Relaxed structures: amorphous Ge27Se39Te34

A learned potential made each cell by melting and quenching, and DFT then relaxed it at 0 K.

A cell of the glass, with its volume free (Ge27Se39Te34), relaxed in r2SCAN+rVV10:
100
Lattice="14.8294 0 0 0 14.8294 0 0 0 14.8294" pbc="T T T"
Se 1.016 9.601 0.184
Se 5.346 0.659 0.389
Se 6.824 4.844 0.516
Ge 10.542 8.985 0.535
Te 9.93 1.345 1.113
Ge 4.629 4.433 1.322
Ge 6.324 7.044 1.338
Se 1.432 1.496 1.569
Ge 13.238 6.394 1.714
Ge 9.321 13.714 1.741
Te 8.378 9.883 1.825
Se 11.174 12.164 1.971
Ge 3.743 1.183 2.082
Se 4.091 6.6 2.094
Se 0.174 12.697 2.348
Se 11.901 4.515 2.427
Se 0.674 6.138 2.396
Te 12.274 8.7 2.477
Se 7.85 7.644 3.052
Ge 1.255 14.639 3.235
Se 4.55 3.056 3.257
Ge 12.866 13.089 3.329
Se 12.35 0.593 3.371
Se 3.569 14.113 3.493
Te 7.616 13.475 3.711
Se 8.627 2.656 4.235
Ge 11.805 4.873 4.754
Ge 0.466 6.02 4.764
Te 0.404 9.53 5.119
Ge 7.814 0.67 5.311
Te 2.347 11.414 5.319
Se 1.201 3.867 5.402
Se 13.001 11.917 5.353
Se 0.739 0.42 5.474
Ge 13.265 1.07 5.486
Se 13.149 6.717 5.514
Te 10.017 9.504 5.559
Se 6.02 5.387 5.696
Se 9.823 5.845 5.727
Se 1.91 7.515 5.841
Ge 10.539 12.147 5.905
Ge 8.104 4.212 5.951
Te 5.425 1.177 6.216
Se 12.322 3.125 6.278
Se 5.978 9.359 6.423
Ge 8.181 9.453 7.324
Se 12.577 14.522 7.281
Te 9.076 0.299 7.581
Te 5.049 12.769 7.648
Ge 1.174 3.83 7.797
Ge 5.407 4.794 7.928
Ge 1.846 11.52 7.874
Se 13.713 9.198 8.236
Te 3.595 2.929 8.395
Se 8.457 7.337 8.441
Ge 4.921 10.241 8.36
Ge 6.736 1.104 8.526
Te 7.722 3.686 8.598
Se 2.725 9.448 8.679
Te 10.998 12.017 8.672
Se 2.88 13.501 8.762
Te 8.31 11.415 9.09
Te 14.346 11.536 9.079
Te 12.447 1.523 9.183
Te 0.353 1.702 9.211
Te 0.493 5.938 9.158
Se 4.631 6.489 9.382
Te 11.461 9.14 9.516
Ge 6.702 7.48 9.983
Ge 4.926 0.588 10.401
Se 6.048 9.764 10.431
Te 11.533 6.343 10.724
Te 0.699 4.411 11.495
Se 5.925 13.477 11.643
Te 9.888 1.297 11.662
Se 2.465 11.478 11.663
Se 5.727 2.52 11.795
Se 9.323 9.527 11.84
Se 7.417 6.232 11.869
Te 13.344 13.745 11.967
Te 12.062 3.009 12.084
Te 13.312 9.992 12.127
Ge 9.599 7.185 12.232
Se 2.583 0.356 12.609
Ge 3.85 13.124 12.69
Te 0.911 6.66 13.15
Te 4.114 8.049 13.067
Te 10.514 13.004 13.058
Ge 11.015 10.428 13.312
Te 13.636 1.158 13.488
Ge 4.228 1.865 13.495
Ge 2.891 10.246 13.689
Te 8.231 1.768 13.83
Te 13.075 6.424 13.936
Te 14.447 11.641 14.087
Se 3.109 3.768 14.402
Se 9.869 6.79 14.607
Te 6.357 9.083 14.567
Te 8.08 12.535 14.624
Se 4.078 12.034 14.788

A cell of the glass, with its volume free (Ge27Se39Te34), relaxed in r2SCAN+rVV10:
100
Lattice="14.8674 0 0 0 14.8674 0 0 0 14.8674" pbc="T T T"
Ge 8.666 2.24 0.018
Se 9.164 0.01 0.655
Ge 5.832 9.638 0.735
Te 4.159 0.457 0.822
Ge 0.303 4.604 0.803
Se 6.844 3.227 1.199
Ge 14.737 8.536 1.221
Ge 12.092 6.102 1.313
Se 0.134 0.874 1.357
Se 5.253 11.864 1.369
Ge 1.909 14.156 1.354
Se 2.347 3.619 1.615
Te 3.94 5.577 1.884
Te 9.565 6.159 2.095
Se 9.859 10.367 2.103
Se 1.614 9.72 2.317
Te 6.318 7.948 2.647
Te 13.488 4.243 2.686
Ge 12.249 10.443 2.713
Se 13.069 7.908 2.799
Ge 8.928 0.589 2.946
Se 12.547 13.645 3.108
Ge 6.9 1.883 3.156
Se 10.677 2.151 3.404
Te 4.835 0.409 3.564
Te 1.9 13.228 3.786
Te 2.152 7.856 3.949
Se 8.714 13.339 3.998
Se 9.717 5.959 4.599
Te 7.353 9.574 4.608
Ge 14.434 13.934 4.615
Ge 10.935 13.017 4.786
Ge 9.551 3.591 4.939
Se 7.208 3.176 5.132
Te 11.213 10.536 5.353
Se 14.274 1.288 5.511
Te 0.353 9.197 5.647
Se 1.346 4.774 5.84
Se 12.761 6.489 5.83
Se 10.819 14.631 6.541
Se 4.006 2.396 6.64
Te 5.584 9.387 6.738
Te 7.076 0.225 6.906
Te 14.36 12.613 6.884
Te 4.368 11.828 6.974
Se 10.577 3.17 7.063
Ge 13.149 0.016 7.169
Ge 14.686 6.043 7.157
Ge 11.723 5.189 7.518
Ge 2.838 4.201 7.602
Se 4.199 6.116 7.903
Se 0.885 8.075 7.864
Ge 5.761 2.015 8.222
Te 9.441 10.732 8.377
Te 6.306 13.031 8.547
Se 7.25 3.843 8.663
Se 13.671 4.542 8.734
Se 10.275 6.645 8.789
Ge 11.024 12.955 9.032
Se 13.005 0.797 9.374
Te 11.8 9.316 9.433
Ge 5.488 5.092 9.609
Te 1.644 11.063 9.61
Se 1.853 3.648 9.702
Se 4.92 1.292 10.31
Te 4.616 8.873 10.326
Se 9.434 14.187 10.43
Ge 14.037 13.882 10.679
Ge 4.006 3.456 10.771
Te 8.066 10.307 10.784
Te 1.787 13.562 10.755
Se 11.527 3.609 10.932
Ge 11.347 5.986 10.863
Te 2.347 7.361 10.911
Te 12.586 11.593 10.972
Te 6.474 6.987 11.089
Te 13.527 7.384 11.184
Te 1.13 9.601 11.975
Ge 8.674 12.571 11.965
Te 4.689 12.565 12.107
Se 9.611 6.241 12.538
Se 8.05 2.505 12.595
Ge 9.987 3.859 12.693
Se 2.315 0.992 12.955
Te 13.118 14.778 12.967
Te 3.594 3.527 13.335
Te 6.793 13.749 13.341
Se 14.392 3.663 13.598
Se 10.368 12.214 13.631
Te 11.642 8.378 13.829
Ge 0.179 1.394 13.865
Se 7.565 9.403 13.896
Te 5.134 5.944 14.216
Se 3.933 9.126 14.243
Ge 3.769 11.528 14.369
Ge 9.727 10.133 14.634
Te 13.457 10.34 14.6
Se 0.657 6.783 14.698
Se 1.514 12.341 14.693
Se 10.83 3.274 14.805

A cell of the glass, with its volume free (Ge27Se39Te34), relaxed in r2SCAN+rVV10:
100
Lattice="14.822 0 0 0 14.822 0 0 0 14.822" pbc="T T T"
Te 7.467 9.061 0.009
Ge 13.399 9.519 0.073
Te 8.195 1.248 0.162
Se 14.485 11.655 0.199
Te 7.038 6.384 0.333
Ge 1.259 3.951 0.406
Ge 5.044 12.396 0.559
Ge 8.915 13.313 0.879
Te 1.774 1.529 1.217
Te 10.252 2.367 1.691
Se 14.561 5.213 1.757
Te 2.807 12.768 1.815
Te 13.366 13.284 1.861
Se 6.867 12.348 2.027
Se 13 8.332 2.11
Ge 4.354 4.759 2.311
Te 10.549 10.91 2.29
Se 5.156 2.494 2.522
Se 2.224 8.701 2.498
Se 8.697 4.149 2.708
Te 6.049 6.629 2.983
Se 9.089 8.899 3.104
Ge 0.041 9.029 3.408
Se 2.454 4.748 3.769
Se 8.29 0.666 3.892
Ge 7.127 2.747 3.851
Se 12.001 6.029 4.023
Se 14.384 11.287 4.107
Te 4.311 12.068 4.105
Ge 2.322 7.106 4.278
Ge 11.999 11.118 4.507
Ge 10.479 7.777 4.652
Te 7.641 11.838 5.068
Te 13.823 3.205 5.184
Se 0.243 7.621 5.309
Te 11.491 13.484 5.485
Ge 7.222 14.368 5.686
Se 4.929 0.152 5.804
Se 11.417 2.693 5.803
Te 4.329 6.823 5.876
Se 6.711 3.747 5.988
Ge 11.063 5.064 5.966
Se 11.704 9.315 6.008
Se 9.12 6.46 6.117
Te 2.729 11.101 6.181
Te 1.215 14.312 6.718
Se 2.941 3.203 6.869
Ge 5.13 2.229 6.953
Te 4.685 9.374 6.991
Se 8.466 11.102 7.353
Ge 9.874 12.991 7.533
Ge 14.261 4.218 7.601
Se 8.451 0.064 7.653
Se 13.849 11.608 7.833
Se 1.029 5.889 8.009
Se 12.196 5.417 8.115
Ge 13.626 14.206 8.089
Ge 13.878 7.503 8.412
Ge 2.097 2.269 8.919
Te 2.833 14.565 8.935
Te 7.266 7.698 8.973
Se 14.491 2.388 9.094
Se 5.858 1.782 9.182
Se 9.063 4.083 9.217
Te 5.244 5.848 9.282
Ge 12.251 11.225 9.511
Se 11.147 9.115 9.676
Se 10.736 13.041 9.741
Ge 6.791 3.859 9.92
Ge 0.958 12.099 9.945
Te 5.743 12.026 10.329
Se 14.023 6.934 10.815
Te 14.362 14.184 10.785
Te 2.917 3.728 10.904
Te 3.075 8.873 11.002
Se 8.043 0.159 11.193
Se 13.7 11.08 11.427
Ge 12.739 8.821 11.479
Ge 9.46 4.054 11.565
Ge 5.457 9.766 11.597
Te 7.59 8.3 11.709
Te 3.739 1.412 12.138
Se 11.065 2.375 12.138
Se 7.209 3.743 12.292
Se 10.362 6.15 12.275
Ge 6.922 13.202 12.297
Te 2.243 11.017 12.524
Ge 9.637 0.653 12.862
Se 0.034 4.098 13.177
Te 1.412 0.591 13.435
Te 11.261 13.535 13.431
Se 11.457 9.27 13.522
Se 8.511 11.972 13.511
Te 0.437 8.11 13.83
Se 5.346 14.18 13.839
Te 4.786 9.985 14.195
Ge 13.868 5.898 14.397
Te 11.27 5.635 14.593
Te 3.514 5.208 14.721
Te 12.951 0.477 14.803

A cell of the glass, with its volume free (Ge27Se39Te34), relaxed in r2SCAN+rVV10:
100
Lattice="14.7572 0 0 0 14.7572 0 0 0 14.7572" pbc="T T T"
Te 0.948 10.389 0.03
Se 11.952 11.747 0.248
Te 1.742 2.608 0.544
Ge 10.515 9.852 0.538
Ge 5.14 14.692 0.568
Te 1.309 5.336 0.882
Se 5.19 5.498 0.888
Ge 8.161 12.579 1.039
Se 8.738 6.907 1.121
Se 11.031 4.665 1.346
Ge 13.553 10.326 1.44
Te 12.258 2.318 1.529
Ge 6.581 3.613 1.464
Se 12.115 8.395 1.513
Te 2.378 8.617 1.641
Se 9.563 14.403 1.569
Te 13.89 14.232 1.702
Se 5.894 12.756 1.754
Se 8.719 10.457 2.034
Se 5.363 1.685 2.203
Ge 11.458 13.088 2.64
Se 2.67 12.591 3.145
Te 2.139 1.937 3.216
Ge 7.952 6.255 3.288
Se 7.707 3.893 3.507
Ge 11.552 5.349 3.559
Ge 0.306 12.905 3.575
Te 3.749 6.405 3.659
Se 13.957 10.786 3.77
Te 3.094 10.226 3.878
Te 13.871 6.287 4.131
Se 14.686 2.726 4.214
Se 9.953 6.94 4.399
Te 6.106 7.53 4.621
Te 10.197 11.21 4.743
Se 11.139 3.347 4.821
Te 11.299 0.013 5.114
Ge 13.731 0.947 5.493
Se 3.938 3.63 5.706
Se 7.007 12.843 5.822
Se 0.404 13.849 5.806
Te 2.586 7.464 6.184
Se 3.655 14.474 6.449
Te 11.999 12.409 6.596
Ge 8.512 11.258 6.773
Ge 12.158 3.842 6.927
Te 13.302 6.231 6.962
Ge 4.527 1.838 7.155
Se 4.527 10.637 7.156
Se 6.887 1.665 7.379
Ge 3.541 5.332 7.414
Ge 10.35 7.653 7.392
Ge 5.221 12.91 7.365
Te 7.818 8.918 7.47
Se 12.039 9.599 7.635
Se 13.503 1.949 7.665
Te 1.49 4.083 8.387
Ge 9.939 12.513 8.389
Te 10.072 3.834 8.463
Se 9.548 0.057 8.825
Te 1.438 8.368 8.759
Te 5.629 6.021 8.913
Ge 3.256 10.105 9.126
Se 3.936 2.206 9.467
Ge 6.167 1.328 9.604
Se 2.093 12.149 9.562
Te 6.074 13.361 9.901
Te 13.554 14.104 9.875
Ge 11.611 9.717 9.972
Te 13.058 6.448 10.176
Te 10.421 7.379 10.191
Ge 11.228 0.489 10.516
Se 1.437 5.487 10.51
Se 10.247 11.591 10.532
Te 11.547 3.118 10.659
Se 7.801 2.402 10.935
Se 6.954 9.652 10.863
Ge 3.625 12.952 11.136
Ge 4.586 9.552 11.199
Te 13.814 9.821 11.334
Ge 5.202 5.845 11.483
Te 0.505 3.603 12.103
Te 13.691 12.485 12.108
Te 2.646 0.342 12.205
Se 3.701 7.554 12.248
Se 7.406 6.204 12.326
Se 4.432 3.782 12.51
Se 4.053 11.291 12.792
Ge 6.495 2.608 12.904
Te 10.495 14.633 12.947
Ge 7.583 9.93 13.163
Se 6.315 0.254 13.293
Se 9.73 8.853 13.283
Se 8.042 12.242 13.417
Te 12.65 1.487 13.728
Te 14.01 5.349 13.743
Se 8.139 3.246 14.504
Ge 6.791 6.868 14.543
Se 5.95 9.099 14.676
Te 2.639 14.021 14.724

A cell of the glass, with its volume free (Ge27Se39Te34), relaxed in r2SCAN+rVV10:
100
Lattice="14.8124 0 0 0 14.8124 0 0 0 14.8124" pbc="T T T"
Se 0.807 0.646 0.116
Se 9.32 5.078 0.118
Te 1.011 4.259 0.177
Se 6.961 10.499 0.379
Se 4.066 6.643 0.532
Se 1.389 11.629 0.62
Ge 8.29 7.543 0.714
Te 5.879 14.783 0.658
Ge 14.676 13.389 0.808
Se 12.122 2.334 0.85
Te 7.193 3.657 0.973
Te 0.109 8.18 1.084
Te 11.572 9.96 1.069
Se 9.286 13.37 1.366
Te 4.402 2.277 1.664
Ge 14.062 1.354 1.788
Ge 2.481 7.486 2.054
Te 6.09 7.138 2.214
Ge 8.046 11.503 2.274
Ge 0.302 4.767 2.631
Te 12.819 6.076 2.719
Se 13.579 14.033 2.794
Se 3.438 9.474 2.999
Ge 9.799 9.931 2.976
Ge 1.673 11.089 2.99
Se 8.017 0.854 3.415
Te 9.055 7.495 3.358
Se 0.209 2.564 3.578
Se 2.038 5.902 3.815
Se 11.355 4.416 4.011
Se 14.593 10.118 4.03
Te 2.576 13.283 4.007
Se 4.191 1.687 4.26
Te 6.479 11.927 4.253
Ge 6.419 1.818 4.943
Ge 7.962 13.906 5.023
Se 10.706 10.781 5.16
Te 7.136 4.248 5.389
Te 10.507 13.325 5.367
Se 5.732 8.614 5.892
Te 13.994 11.851 5.925
Te 13.089 7.529 5.974
Ge 11.516 5.431 6.187
Te 0.102 4.051 6.446
Te 1.778 12.534 6.539
Se 3.943 7.266 6.625
Se 6.794 0.262 6.757
Te 9.357 6.338 7.334
Ge 9.77 9.412 7.301
Te 2.04 1.555 7.414
Te 12.483 3.423 7.581
Te 8.584 3.678 7.703
Se 1.35 5.501 8.146
Ge 6.174 9.482 8.062
Te 8.053 11.204 8.294
Te 13.305 13.998 8.376
Ge 12.944 8.245 8.477
Ge 4.857 6.347 8.649
Ge 2.603 3.588 8.923
Se 4.972 3.977 8.9
Se 11.503 10.09 8.86
Te 3.77 0.046 9.033
Se 0.372 8.941 8.963
Se 4.209 10.447 8.998
Te 9.352 0.272 9.338
Se 6.841 7.506 9.262
Te 0.316 12.439 9.8
Se 12.502 6.395 9.939
Te 11.147 13.192 10.116
Se 3.413 6.824 10.478
Ge 3.941 9.103 10.926
Te 1.799 14.491 10.903
Te 10.255 4.057 10.958
Te 14.358 3.666 11.143
Se 2.068 3.23 11.249
Te 13.146 1.226 11.266
Ge 0.312 8.789 11.325
Ge 9.129 1.782 11.472
Se 6.791 1.758 11.683
Ge 11.887 7.497 11.959
Se 2.085 10.261 11.995
Se 0.911 6.624 12.078
Se 9.527 7.859 12.073
Se 13.069 9.567 12.268
Se 6.532 5.594 12.366
Te 9.209 11.658 12.399
Se 5.704 9.062 12.485
Ge 8.875 5.594 12.582
Se 4.886 12.228 12.653
Ge 6.283 3.409 13.343
Te 4.085 14.694 13.313
Se 9.667 0.861 13.578
Ge 12.032 1.037 13.657
Se 4.035 2.953 13.694
Se 12.248 6.049 13.803
Te 12.745 13.199 13.752
Ge 7.068 12.665 13.875
Ge 14.587 6.334 14.12
Ge 4.398 10.272 14.245
Ge 10.529 11.989 14.632

A cell of the glass, with its volume free (Ge27Se39Te34), relaxed in r2SCAN+rVV10:
100
Lattice="14.8139 0 0 0 14.8139 0 0 0 14.8139" pbc="T T T"
Ge 11.065 11.303 0.003
Se 0.29 4.558 0.136
Ge 7.631 10.23 0.144
Te 7.927 0.737 0.286
Ge 14.18 13.517 0.279
Se 4.814 7.335 0.728
Se 0.287 11.392 0.802
Te 3.811 2.441 1.026
Se 11.896 6.483 0.987
Te 11.722 13.612 1.242
Ge 6.493 5.798 1.3
Se 0.452 0.484 1.455
Te 8.885 2.819 1.73
Ge 5.118 11.195 1.702
Se 8.501 6.896 1.939
Se 10.974 9.911 1.924
Se 4.713 13.509 1.92
Se 14.71 4.199 2.48
Se 7.283 10.535 2.498
Se 3.296 10.113 2.77
Te 8.628 13.766 2.826
Ge 12.851 5.637 2.973
Ge 4.176 7.904 2.963
Se 5.733 4.359 3.122
Ge 11.741 11.721 3.334
Se 2.278 6.646 3.458
Te 10.21 1.113 3.566
Ge 3.073 4.302 3.754
Se 11.052 4.466 4.016
Se 13.956 11.204 4.091
Se 13.794 7.252 4.427
Te 3.892 13.596 4.43
Se 5.878 7.876 4.634
Te 4.667 1.452 4.884
Se 10.087 8.615 4.932
Te 14.444 1.065 4.961
Ge 5.905 5.589 5.242
Te 10.09 12.734 5.151
Te 5.732 11.886 5.691
Te 14.694 3.667 5.774
Ge 12.026 7.761 5.927
Te 2.07 8.887 5.94
Ge 12.127 4.118 6.146
Se 4.089 4.383 6.123
Te 8.198 5.308 6.389
Ge 13.916 11.177 6.49
Ge 9.93 10.312 6.82
Se 10.948 2.189 6.934
Te 3.975 0.424 7.346
Te 8.33 14.713 7.29
Se 7.496 9.839 7.378
Te 0.048 14.724 7.449
Se 11.703 5.985 7.537
Te 1.533 11.078 7.45
Te 1.466 6.612 7.598
Se 12.902 9.241 7.555
Te 12.726 13.055 7.841
Ge 5.952 13.447 7.881
Ge 7.409 5.393 8.891
Se 5.24 6.398 8.961
Ge 11.528 2.239 9.236
Te 4.198 9.873 9.215
Se 2.707 3.35 9.463
Ge 7.703 10.592 9.64
Ge 9.163 13.909 9.59
Te 0.655 7.84 9.831
Se 9.861 11.616 9.824
Te 13.887 2.824 10.045
Se 11.296 0.054 10.186
Te 6.813 3.178 10.195
Te 9.192 6.878 10.219
Se 2.164 14.362 10.184
Ge 4.618 4.551 10.32
Se 10.312 3.815 10.533
Te 5.634 11.835 10.721
Te 3.106 8.135 11.071
Ge 2.746 1.671 11.156
Te 7.443 8.629 11.33
Te 7.469 14.305 11.443
Ge 12.292 3.843 11.918
Se 1.429 10.963 11.864
Se 4.928 1.485 12.147
Se 12.785 6.18 12.187
Ge 1.312 13.307 12.194
Se 3.813 5.276 12.496
Te 12.256 10.319 12.724
Se 1.172 2.243 12.822
Se 13.926 14 12.784
Te 9.979 0.722 13.035
Ge 4.783 3.394 13.607
Ge 14.694 10.234 13.587
Se 8.948 11.876 13.874
Se 2.925 13.672 13.888
Te 12.013 2.439 14.079
Te 7.192 4.335 14.057
Se 0.675 8.06 14.211
Se 5.435 10.826 14.185
Ge 13.753 6.405 14.339
Te 8.674 7.898 14.382
Ge 2.084 0.949 14.609
